Relaxed structures from a DFT study of the aqueous cleavage of the Si-O bond of Si(OSi(OH)3)F2-OSi(OH)3 (a cluster model of SiO2) by H3PO4; 3 further explicit waters

They can include metastable forms and fragments. Learned potentials proposed many of the starting structures.

The reactants' complex (2 F, 15 H, 15 O, 1 P and 3 Si atoms, singlet), relaxed in B3LYP-D4 in a continuum of water:
36
pbc="F F F"
O -0.785 1.906 0.746
Si -1.383 0.774 1.747
O -0.247 -0.246 2.317
O -2.194 1.553 2.924
O -2.432 -0.164 0.915
Si -3.07 -0.848 -0.377
F -4.65 -0.637 -0.344
F -2.881 -2.427 -0.303
O -2.495 -0.293 -1.757
Si -1.484 0.736 -2.555
O -2.031 0.993 -4.065
O -1.498 2.202 -1.863
O -0.005 0.05 -2.532
O 1.814 -3.86 -0.343
P 1.154 -2.412 -0.192
O 2.227 -1.359 0.034
O 0.293 -2.581 1.133
O 0.296 -2.225 -1.406
O 2.339 0.223 2.228
O 1.825 2.356 0.681
O 2.197 0.748 -1.333
H 0.183 2.148 0.756
H 0.708 0.026 2.437
H -2.67 1.044 3.598
H -1.973 0.28 -4.718
H -1.264 2.225 -0.904
H 0.093 -0.876 -2.114
H 2.407 -4.115 0.385
H 2.255 -0.144 -0.785
H 0.04 -1.726 1.58
H 2.44 -0.447 1.504
H 2.967 -0.011 2.928
H 2.237 3.225 0.803
H 2.181 1.751 1.38
H 2.064 1.478 -0.644
H 1.341 0.652 -1.861

The products' complex (2 F, 15 H, 15 O, 1 P and 3 Si atoms, singlet), relaxed in B3LYP-D4 in a continuum of water:
36
pbc="F F F"
O 2.822 2.371 -2.711
Si 2.159 1.384 -1.606
O 3.199 1.348 -0.374
O 1.858 -0.06 -2.317
O 0.715 1.965 -1.06
Si -0.873 1.983 -1.025
F -1.449 2.621 -2.364
F -1.405 2.919 0.136
O 0.752 -1.535 1.727
Si 0.989 -0.132 2.547
O 2.44 0.494 2.089
O 0.961 -0.546 4.128
O -0.075 1.014 2.131
O 0.026 -1.431 -0.737
P -1.484 -1.057 -0.95
O -1.549 0.528 -0.858
O -2.417 -1.643 0.039
O -1.809 -1.421 -2.417
O -2.623 0.203 2.195
O -0.286 -0.366 -4.149
O -1.314 -3.064 2.175
H 2.445 2.423 -3.602
H 2.902 1.057 0.523
H 1.354 -0.714 -1.785
H 3.245 0.073 2.429
H 0.952 0.149 4.802
H -1.044 0.774 2.152
H 0.359 -1.463 0.229
H -2.683 -0.441 1.458
H -1.808 -2.865 2.986
H -3.264 0.896 1.977
H -1.207 -0.987 -3.148
H 0.548 -0.177 -3.666
H -0.622 0.5 -4.432
H 0.013 -2.155 2.027
H -1.83 -2.645 1.449

An intermediate (2 F, 15 H, 15 O, 1 P and 3 Si atoms, singlet), relaxed in B3LYP-D4 in a continuum of water:
36
pbc="F F F"
O -0.727 1.408 -1.895
Si -1.67 0.312 -2.675
O -2.696 1.18 -3.6
O -0.757 -0.582 -3.694
O -2.51 -0.594 -1.616
Si -2.199 -1.465 -0.244
F -3.829 -1.724 0.045
F -1.967 -3.092 -0.256
O -1.99 -0.632 1.167
Si -1.052 0.487 1.863
O -0.689 1.671 0.793
O -1.862 1.215 3.081
O 0.294 -0.282 2.404
O 0.809 -3.52 -1.111
P 0.893 -2.098 -0.416
O 2.084 -1.389 -0.976
O 1.02 -2.438 1.117
O -0.403 -1.315 -0.639
O 2.577 1.031 2.925
O 1.906 2.392 0.666
O 1.859 1.058 -1.561
H -0.86 1.542 -0.921
H -3.326 0.716 -4.172
H -0.154 -1.236 -3.311
H 0.232 2.042 0.789
H -2.206 0.673 3.808
H 0.889 1.187 -1.809
H -0.005 -4.013 -0.9
H 1.973 0.051 -1.331
H 0.783 -1.654 1.704
H 3.35 0.444 2.912
H 2.649 1.536 3.752
H 2.207 3.314 0.65
H 2.293 1.974 1.475
H 1.979 1.581 -0.698
H 1.108 0.222 2.674

An intermediate (2 F, 15 H, 15 O, 1 P and 3 Si atoms, singlet), relaxed in B3LYP-D4 in a continuum of water:
36
pbc="F F F"
O 0.589 4.11 -0.143
Si 1.125 2.602 -0.458
O 2.586 2.462 0.284
O 1.155 2.361 -2.055
O 0.285 1.437 0.307
Si -1.171 0.845 0.723
F -1.972 1.302 2.049
F -2.055 1.858 -0.247
O -0.165 -0.288 1.955
Si 1.479 -0.489 2.146
O 1.903 -1.226 0.736
O 1.716 -1.424 3.454
O 2.313 0.854 2.451
O 0.093 -1.905 -1.026
P -1.397 -1.973 -0.5
O -1.748 -0.524 -0.004
O -1.629 -3.006 0.536
O -2.254 -2.203 -1.772
O -2.116 -0.372 -3.537
O 0.567 -0.033 -3.073
O -1.59 -2.02 3.051
H -0.136 4.471 -0.676
H 3.294 3.104 0.124
H 0.981 1.454 -2.431
H 2.827 -1.452 0.545
H 1.281 -2.288 3.519
H 2.497 1.488 1.716
H 0.812 -1.721 -0.347
H -2.603 0.422 -3.267
H -1.756 -2.517 2.21
H -1.16 -0.127 -3.486
H -2.232 -1.457 -2.49
H 0.534 -0.735 -2.388
H 1.177 -0.354 -3.755
H -0.777 -0.954 2.498
H -2.456 -1.701 3.353

A reactant or product on its own (2 F, 5 H, 8 O, 1 P and 2 Si atoms, singlet), relaxed in B3LYP-D4 in a continuum of water:
18
pbc="F F F"
O -1.995 3.171 1.088
P -1.458 1.897 0.6
O -1.534 0.745 1.643
O -2.145 1.278 -0.684
O 0.08 2.042 0.196
Si 1.256 1.32 -0.652
F 1.156 1.777 -2.167
F 2.633 1.885 -0.109
O 1.211 -0.262 -0.554
Si 0.817 -1.785 -0.115
O 0.445 -2.698 -1.399
O -0.442 -1.548 0.917
O 2.069 -2.561 0.558
H -1.144 -0.146 1.388
H -2.242 1.879 -1.446
H -0.281 -2.443 -1.988
H -0.88 -2.308 1.334
H 2.454 -2.243 1.388
